Relaxed structures: amorphous As46Ge23Se31

A learned potential made each cell by melting and quenching, and DFT then relaxed it at 0 K.

A cell of the glass, with its volume free (As46Ge23Se31), relaxed in r2SCAN+rVV10:
100
Lattice="14.0208 0 0 0 14.0208 0 0 0 14.0208" pbc="T T T"
As 5.934 3.698 0.021
Se 2.296 6.254 0.046
Ge 3.707 2.691 0.141
Ge 11.918 10.129 0.162
Se 9.611 3.835 0.607
As 7.267 1.627 0.717
Ge 6.428 11.543 0.712
As 0.16 7.09 0.839
Ge 5.121 9.433 1.24
Ge 5.62 13.78 1.243
As 10.834 6.986 1.479
Ge 9.112 9.764 1.481
Se 8.606 12.076 1.579
Ge 11.695 3.485 1.728
Se 2.601 2.663 2.247
As 8.489 6.475 2.218
As 11.313 9.251 2.378
Se 4.957 5.718 2.723
As 0.163 5.559 2.797
Se 0.619 13.773 2.839
Se 7.732 8.608 3.028
Se 11.095 1.584 3.103
As 11.769 5.464 3.186
Se 4.044 9.32 3.323
Se 4.86 13.719 3.478
Ge 3.538 4.27 3.868
As 6.53 1.343 4.142
Ge 13.114 1.006 4.16
Se 13.935 10.273 4.172
Ge 5.456 7.488 4.441
As 0.534 7.167 4.649
Ge 0.572 12.415 4.792
Se 0.538 2.658 5.086
Ge 5.145 2.999 5.266
Se 10.779 8.137 5.447
Ge 11.775 10.738 5.424
Ge 2.238 5.661 5.578
As 8.111 10.665 5.815
Se 7.233 4.121 5.903
Se 12.753 13.5 5.965
Se 2.44 12.41 6.222
Ge 7.086 0.342 6.319
Se 4.156 6.743 6.41
Ge 12.68 6.931 6.373
Se 9.452 0.395 6.554
As 11.533 4.689 6.62
As 6.221 12.07 6.675
As 8.976 7.06 6.886
Ge 13.619 3.537 7.082
As 7.124 8.778 7.141
Se 4.046 2.097 7.179
As 1.604 8.62 7.465
Se 1.484 4.842 7.734
As 9.718 10.641 7.711
As 12.777 10.711 7.803
Ge 1.187 11.027 7.753
As 6.059 1.504 8.276
As 6.97 3.804 8.284
As 13.322 8.333 8.366
Ge 9.227 12.913 8.412
Se 13.17 2.06 8.893
Ge 10.716 4.629 8.983
As 6.877 12.239 9.024
As 9.038 2.717 9.162
Se 9.709 6.863 9.173
As 7.903 9.938 9.258
Ge 2.771 8.49 9.618
As 4.036 10.617 9.661
Se 2.344 14.004 9.673
As 1.866 11.674 10.088
Se 10.661 13.614 10.207
As 12.845 4.015 10.3
As 4.039 6.557 10.496
Se 11.312 10.03 10.747
Se 1.073 8.582 11.336
As 5.593 0.904 11.511
As 8.294 3.119 11.543
As 5.81 3.421 11.584
As 5.776 7.939 11.624
As 9.86 11.809 11.608
As 1.798 6.305 11.674
Ge 2.058 0.739 11.905
Ge 4.723 10.141 11.931
Se 2.38 3.103 12.106
As 11.799 2.779 12.202
As 13.337 12.145 12.197
Se 6.501 11.704 12.333
As 7.883 0.792 12.485
As 11.062 8.471 12.55
As 10.659 4.922 12.721
Se 0.099 0.261 13.071
As 13.069 5.557 13.194
As 8.7 8.967 13.17
As 4.073 0.389 13.411
As 11.262 12.444 13.551
As 7.92 6.733 13.825
Se 3.315 10.219 13.821
Se 0.165 10.696 13.937
As 13.504 3.303 14.014
As 5.555 7.266 13.987

A cell of the glass, with its volume free (As46Ge23Se31), relaxed in r2SCAN+rVV10:
100
Lattice="13.801 0 0 0 13.801 0 0 0 13.801" pbc="T T T"
Ge 9.195 5.303 0.058
As 11.259 10.51 0.071
As 1.063 5.357 0.178
Se 4.533 13.473 0.174
As 2.699 3.415 0.43
Ge 8.515 1.12 0.637
Se 11.532 4.911 0.648
As 9.18 7.864 0.716
As 12.672 12.452 0.668
As 6.576 2.631 1.033
As 12.336 8.541 1.197
Se 7.706 12.718 1.161
As 1.164 11.677 1.25
Se 5.399 9.971 1.542
Ge 3.52 8.147 1.564
As 4.291 5.679 1.883
As 0.741 9.371 1.861
Se 10.373 1.614 2.038
Ge 7.205 8.164 2.141
As 8.014 4.257 2.201
As 10.075 10.825 2.283
Se 11.945 12.233 2.982
As 11.575 5.073 3.067
As 6.395 5.98 3.052
Ge 6.173 1.621 3.266
As 13.671 6.355 3.294
As 6.647 12.959 3.33
As 11.362 8.979 3.417
As 10 6.905 3.64
Se 3.899 1.928 3.9
Ge 3.078 5.604 4.112
As 2.953 8.106 4.138
Ge 9.538 1.236 4.275
Ge 0.88 9.449 4.289
Se 7.473 9.386 4.255
As 7.873 3.052 4.512
As 8.684 12.769 4.672
As 0.94 4.599 4.951
Se 4.214 11.127 5.139
Se 1.095 13.728 5.116
As 13.232 7.704 5.309
As 6.058 7.758 5.362
Ge 1.834 11.485 5.445
As 11.582 1.602 5.635
Se 4.724 5.175 5.78
As 10.745 6.62 5.961
Ge 4.04 2.901 6.118
As 4.016 8.956 6.175
Ge 9.299 4.504 6.266
As 10.023 8.96 6.569
As 11.472 13.089 6.585
As 1.094 6.363 6.704
As 5.468 13.629 6.671
Ge 7.843 12.903 7.097
Se 2.024 2.996 7.175
Se 5.934 2.102 7.306
As 6.947 10.544 7.282
Ge 0.04 13.343 7.251
As 10.785 2.947 7.525
Ge 6.997 7.2 7.646
As 12.123 9.706 7.67
Se 1.341 11.384 7.77
Se 7.764 4.956 8.016
Se 13.223 5.705 8.365
As 9.001 1.499 8.502
As 8.455 9.003 8.5
As 10.292 13.225 8.738
As 4.585 13.018 8.903
Se 0.214 1.089 9.047
Se 4.994 6.922 8.983
As 5.112 10.567 8.965
Ge 13.041 7.97 9.177
As 10.925 10.339 9.847
Se 1.393 8.807 9.945
Ge 12.172 0.084 10.237
Se 6.484 13.542 10.406
Se 3.422 1.805 10.675
As 2.234 5.572 10.734
As 8.87 2.626 10.831
Se 8.501 6.684 10.907
Se 12.734 11.6 10.894
Ge 6.137 6.358 10.973
Se 11.544 8.2 10.994
Se 11.109 3.486 11.131
Ge 6.176 11.28 11.112
Se 1.983 12.373 11.237
Se 0.144 4.979 11.774
Ge 3.511 3.807 11.906
Se 5.882 4.219 11.886
Se 8.372 10.68 11.887
As 9.394 0.582 12.157
As 11.752 1.455 12.314
As 0.956 8.662 12.284
Ge 2.822 0.403 12.482
Ge 7.966 8.422 12.513
Se 5.606 8.033 12.593
As 2.673 6.927 12.825
Ge 2.199 10.742 12.978
Ge 4.668 11.147 13.206
Se 1.162 1.586 13.72

A cell of the glass, with its volume free (As46Ge23Se31), relaxed in r2SCAN+rVV10:
100
Lattice="13.8846 0 0 0 13.8846 0 0 0 13.8846" pbc="T T T"
As 4.066 0.804 0.142
As 11.315 7.801 0.093
Se 10.346 12.76 0.298
Se 6.533 3.23 0.405
Ge 8.316 0.15 0.562
As 1.326 5.694 0.569
As 8.837 2.588 0.704
As 0.97 8.091 0.965
As 0.742 1.626 1.147
As 11.769 3.967 1.178
Ge 6.099 8.702 1.809
Se 4.019 9.997 1.796
Se 12.821 10.72 1.904
Se 6.798 12.905 1.991
Ge 10.508 11.342 2.205
Se 9.263 9.307 2.254
As 13.751 4.805 2.375
Se 5.721 6.38 2.794
Ge 6.091 3.147 2.858
As 9.267 5.624 2.898
As 12.446 6.866 2.869
As 13.867 13.863 2.872
As 11.438 0.609 3.133
As 8.593 3.276 3.086
Se 2.9 3.429 3.092
As 7.38 9.998 3.631
Ge 6.303 0.791 3.704
Ge 13.337 10.172 4.198
As 10.209 12.612 4.22
Se 4.125 13.728 4.234
As 0.294 7.833 4.343
Ge 7.489 6.28 4.441
Se 11.008 5.873 4.537
Ge 4.591 4.572 4.61
As 1.645 11.275 4.58
Ge 2.942 1.813 4.77
As 4.254 8.651 4.994
Se 0.607 1.178 5.078
Se 11.543 1.867 5.172
As 3.042 6.574 5.176
Ge 9.195 2.259 5.275
As 8.053 8.458 5.434
As 11.426 10.956 5.578
As 7.445 0.726 5.814
As 6.905 4.55 6.177
As 13.792 4.723 6.218
Ge 0.84 12.864 6.233
As 2.553 9.848 6.422
As 13.274 7.178 6.542
Se 3.669 2.891 6.831
As 5.994 8.515 6.818
As 9.28 4.143 6.869
Se 12.635 12.26 7.15
Se 5.639 12.011 7.408
Ge 1.937 4.463 7.632
As 3.122 6.625 7.599
Ge 6.597 6.33 7.803
As 1.223 8.214 7.887
Se 12.431 3.958 8.047
Se 2.171 13.321 8.112
As 13.505 1.79 8.166
Ge 7.127 10.194 8.436
Ge 3.487 11.267 8.383
As 9.217 12.718 8.394
As 10.625 0.896 8.635
Ge 8.766 2.548 8.751
Se 8.675 7.158 8.82
Se 11.731 9.49 8.944
As 6.466 1.602 9.012
As 6.971 13.119 9.489
Se 5.677 5.369 9.809
Ge 11.419 7.247 9.81
Se 1.832 4.17 9.974
Ge 10.532 11.272 10.032
As 0.821 1.943 10.248
Ge 3.471 9.244 10.196
Ge 7.919 5.701 10.543
Se 5.837 9.897 10.525
Se 9.414 3.869 10.703
Se 12.354 12.6 10.882
Se 3.947 13.346 10.929
As 10.966 0.659 11.09
Se 0.053 7.337 11.29
As 6.445 2.15 11.486
As 12.558 2.543 11.476
As 4.013 1.747 11.699
Ge 10.119 8.175 11.839
Se 9.174 10.366 11.765
Se 2.437 10.497 12.104
As 7.257 13.799 12.2
As 13.797 5.242 12.467
Se 8.166 6.813 12.672
Se 4.447 7.268 12.874
As 5.144 12.684 12.948
Ge 6.425 8.788 12.97
As 11.474 5.471 13.147
As 13.327 8.879 13.088
Ge 3.025 8.932 13.778
Se 1.811 13.72 13.824
As 12.401 1.855 13.87

A cell of the glass, with its volume free (As46Ge23Se31), relaxed in r2SCAN+rVV10:
100
Lattice="13.9259 0 0 0 13.9259 0 0 0 13.9259" pbc="T T T"
As 3.696 9.122 0.449
Se 7.786 13.476 0.487
As 2.48 12.504 0.578
Ge 6.059 6.094 0.892
As 5.636 10.61 0.948
Ge 5.243 2.459 1.119
Se 9.655 10.023 1.196
As 1.061 2.174 1.288
As 1.844 10.327 1.618
Ge 11.558 8.674 1.676
As 4.611 12.758 1.76
Se 0.549 6.506 1.942
As 0.759 13.746 1.917
As 7.508 2.786 2.032
Se 10.48 6.65 2.328
As 4.555 7.587 2.269
Ge 3.089 2.914 2.515
Ge 2.761 5.504 2.562
Se 7.251 5.081 2.725
As 6.32 9.407 2.984
As 13.051 9.656 3.413
As 11.81 11.835 3.436
Ge 9.593 10.769 3.455
Se 10.5 1.034 3.763
Se 7.64 12.071 3.853
Se 6.596 1.819 4.091
As 11.784 5.983 4.24
As 1.066 0.242 4.336
Ge 8.357 0.346 4.583
Se 2.773 8.581 4.595
As 3.055 1.686 4.65
As 1.784 11.85 4.659
Se 1.703 5.612 4.818
Ge 4.718 9.914 4.803
As 11.841 8.347 5.165
As 8.162 7.198 5.277
As 4.089 12.266 5.343
As 9.75 5.224 5.425
As 9.596 9.224 5.41
Se 13.181 3.354 5.718
Ge 1.668 3.42 5.755
Se 5.341 5.148 5.773
Se 11.846 11.999 5.833
Ge 10.991 0.33 6.006
Ge 3.636 7.051 6.515
Se 5.701 8.716 6.602
Se 8.807 0.269 6.931
As 0.626 10.983 7.044
Se 5.582 1.506 7.069
Ge 12.991 8.965 7.335
Ge 12.369 1.823 7.359
Ge 4.78 3.709 7.52
As 10.403 5.931 7.709
As 8.238 7.141 7.789
Ge 3.94 11.706 7.763
Se 0.409 0.65 8.012
Se 2.411 3.667 7.996
Se 0.446 7.146 8.051
As 6.346 11.213 8.064
Se 2.418 9.923 8.22
As 9.049 9.48 8.264
As 13.174 12.517 8.554
As 9.273 4.028 8.876
Se 11.337 9.357 9.071
Ge 5.129 0.68 9.243
As 13.016 4.413 9.229
Se 3.131 13.34 9.251
As 11.292 2.651 9.474
Se 5.674 4.342 9.621
As 6.964 13.042 9.618
As 5.782 9.753 9.991
As 13.914 7.865 10.336
As 8.103 9.093 10.595
Se 0.169 11.746 10.587
As 12.072 6.167 10.741
Ge 5.111 2.421 11.045
As 2.466 5.061 11.068
As 9.307 5.224 11.121
Se 7.678 1.923 11.184
Ge 0.328 3.876 11.255
As 7.333 6.697 11.275
Se 9.821 12.417 11.402
Se 1.043 1.595 11.452
As 5.906 11.813 11.46
As 1.9 7.316 11.82
Ge 12.602 13.298 11.751
As 8.059 10.975 12.429
Ge 9 0.424 12.555
As 12.653 4.883 12.802
Ge 8.453 3.604 12.914
Se 10.53 2.071 13.163
As 2.562 1.917 13.288
As 5.395 4.228 13.288
Ge 0.547 10.414 13.28
As 2.932 4.43 13.382
Se 12.551 8.573 13.393
Ge 0.197 6.66 13.552
Se 7.766 7.305 13.572
As 5.504 0.255 13.818
Se 12.869 12.149 13.873

A cell of the glass, with its volume free (As46Ge23Se31), relaxed in r2SCAN+rVV10:
100
Lattice="13.9594 0 0 0 13.9594 0 0 0 13.9594" pbc="T T T"
Se 3.164 3.247 0.088
Se 1.276 6.163 0.162
Ge 0.15 8.251 0.292
As 8.236 10.736 0.423
As 10.644 11.231 0.377
As 13.712 3.055 0.509
Ge 5.179 4.389 0.647
Se 11.786 7.982 0.552
Se 5.015 6.735 0.683
Ge 4.356 12.714 0.666
Se 2.11 13.585 0.826
As 9.681 13.48 0.946
As 11.916 0.406 1.524
Se 4.621 10.531 1.488
Ge 3.312 1.51 1.676
Se 0.922 9.972 1.734
Se 5.503 0.53 1.827
Se 8.745 2.661 2.035
Se 12.381 4.294 2.103
Ge 10.998 2.423 2.729
Se 5.707 4.124 2.935
As 9.29 8.585 2.885
Ge 6.445 11.225 3.045
As 4.914 6.423 3.113
As 9.153 12.325 3.107
Se 9.408 6.2 3.206
Se 2.498 6.295 3.448
Se 2.468 2.061 3.819
Se 7.233 9.032 3.981
Ge 0.614 9.27 4.021
Se 12.892 7.622 4.203
As 8.018 0.247 4.264
As 11.309 12.891 4.255
As 2.838 13.646 4.322
As 0.337 13.361 4.402
Ge 10.984 8.956 4.74
As 2.652 8.157 4.951
As 11.423 2.242 5.163
Se 5.125 11.477 5.203
Ge 9.265 5.91 5.565
As 0.221 11.153 5.595
As 9.993 0.328 5.811
As 11.695 11.078 5.841
Ge 6.988 12.729 5.947
As 5.931 2.294 5.99
Se 6.92 5.81 6.096
As 10.032 3.751 6.568
Ge 0.576 0.476 6.708
Se 10.074 7.862 6.677
As 3.788 5.815 6.823
As 8.55 11.053 6.771
As 2.832 13.449 6.778
Se 0.651 2.869 6.913
As 1.579 6.945 6.88
Ge 4.409 1.151 7.524
As 6.856 3.905 7.601
As 6.855 9.414 7.59
As 6.705 0.444 7.665
As 2.932 10.441 7.877
As 12.755 13.403 8.089
As 11.533 4.976 8.19
Ge 4.604 4.351 8.636
As 4.628 7.415 8.656
As 5.23 10.912 8.743
Ge 13.213 3.29 8.805
As 2.327 8.245 8.914
Se 12.927 9.933 9.03
Ge 9.467 2.087 9.057
As 9.323 11.735 9.062
As 11.946 1.278 9.45
Se 3.929 2.279 9.536
As 8.482 9.415 9.521
As 2.453 12.157 9.642
Ge 13.958 11.98 9.759
Se 8.32 5.439 9.949
As 7.5 13.137 10.032
As 10.331 4.165 10.234
Se 4.612 5.817 10.508
As 0.794 3.986 10.683
As 4.693 9.468 10.676
Se 11.149 7.378 10.808
Se 8.694 0.977 11.114
Ge 12.284 9.391 11.27
Ge 6.977 9.819 11.412
Se 1.116 1.755 11.503
Ge 12.888 0.798 11.688
As 3.292 11.167 11.819
As 11.071 11.488 11.91
Se 0.542 9.109 12.075
As 13.372 12.406 12.136
Ge 7.398 5.945 12.166
As 7.182 12.066 12.315
As 4.897 13.025 12.27
Se 6.537 3.595 12.823
Ge 13.646 4.873 12.818
Ge 11.533 6.259 12.874
Se 7.942 8.632 13.237
As 11.742 1.941 13.53
Ge 9.063 3.006 13.519
Se 9.422 5.514 13.75

A cell of the glass, with its volume free (As46Ge23Se31), relaxed in r2SCAN+rVV10:
100
Lattice="13.9735 0 0 0 13.9735 0 0 0 13.9735" pbc="T T T"
Ge 12.773 6.152 0.422
As 1.205 5.794 0.748
As 3.292 2.581 0.821
As 0.872 3.33 0.933
As 9.672 4.141 1.085
As 13.592 10.424 1.12
Se 13.148 12.792 1.073
As 3.465 12.679 1.163
Se 5.843 12.923 1.222
Ge 9.426 6.555 1.496
As 11.252 9.612 1.486
As 6.267 1.147 2.042
As 6.012 9.648 2.02
As 11.617 7.306 2.288
As 5.638 7.214 2.518
Se 11.073 3.78 3.016
As 1.55 6.863 3.001
Se 9.858 13.738 3.039
As 4.061 1.844 3.057
As 8.134 10.343 3.134
Se 2.99 13.706 3.245
As 1.036 2.68 3.289
As 7.751 6.322 3.278
Ge 12.313 13.395 3.27
As 0.484 10.493 3.462
Ge 9.111 2.377 3.556
As 4.49 10.212 3.936
As 12.98 1.631 4.264
Ge 0.934 4.903 4.338
As 13.784 8.234 4.26
Ge 8.274 8.368 4.527
Se 12.497 11.412 4.578
As 4.72 7.835 4.813
Ge 6.599 11.12 4.982
Se 6.527 13.614 5.008
Se 3.165 4.854 5.133
Ge 8.86 13.75 5.351
Se 10.416 8.048 5.56
As 9.817 5.719 5.777
Se 6.346 4.29 5.897
Se 9.5 1.965 5.974
As 3.044 2.676 6.102
As 13.391 4.614 6.213
As 1.26 8.166 6.178
Ge 0.192 0.842 6.308
As 1.584 12.676 6.317
As 6.623 8.273 6.358
Se 9.571 11.969 6.673
Ge 7.598 6.059 6.879
Se 12.09 0.244 7.301
As 0.927 2.965 7.449
Ge 7.35 11.155 7.501
Ge 4.826 3.555 7.591
As 0.283 6.468 7.618
As 3.511 13.517 7.635
As 0.354 11.087 7.785
As 10.65 5.059 8.047
As 11.888 7.175 8.479
Se 8.944 9.376 8.575
Se 4.169 11.478 8.671
As 6.165 1.982 8.863
Se 3.787 5.276 8.895
Ge 13.104 12.857 8.931
As 2.437 1.129 9.2
As 8.5 5.754 9.181
Se 10.208 1.358 9.532
Se 5.592 8.455 9.62
Ge 2.035 10.879 9.59
Se 11.433 11.604 10.085
Se 7.562 12.869 10.084
As 7.155 3.895 10.161
As 12.803 2.948 10.322
Ge 4.329 2.023 10.521
Se 2.156 8.695 10.505
As 7.795 8.776 10.521
Ge 0.675 13.959 10.495
Ge 9.838 13.259 10.639
Ge 12.367 6.213 10.676
Se 0.303 4.839 10.982
Ge 9.031 2.661 11.144
As 3.588 4.293 11.096
As 11.011 4.238 11.54
Ge 7.21 11.013 11.545
Ge 4.306 8.875 11.568
Se 1.468 12.041 11.63
Ge 5.634 5.675 11.762
Se 13.481 1.39 12.051
As 5.012 0.557 12.334
Se 4.946 11.056 12.334
Se 12.694 7.777 12.525
As 10.633 9.223 13.064
As 10.013 13.456 13.08
Se 8.581 1.465 13.186
Se 4.37 7.353 13.304
Se 8.851 7.665 13.413
As 2.82 0.529 13.527
Se 8.595 11.583 13.519
Se 6.631 4.46 13.748
As 11.759 3.931 13.835
Ge 5.723 2.32 13.904
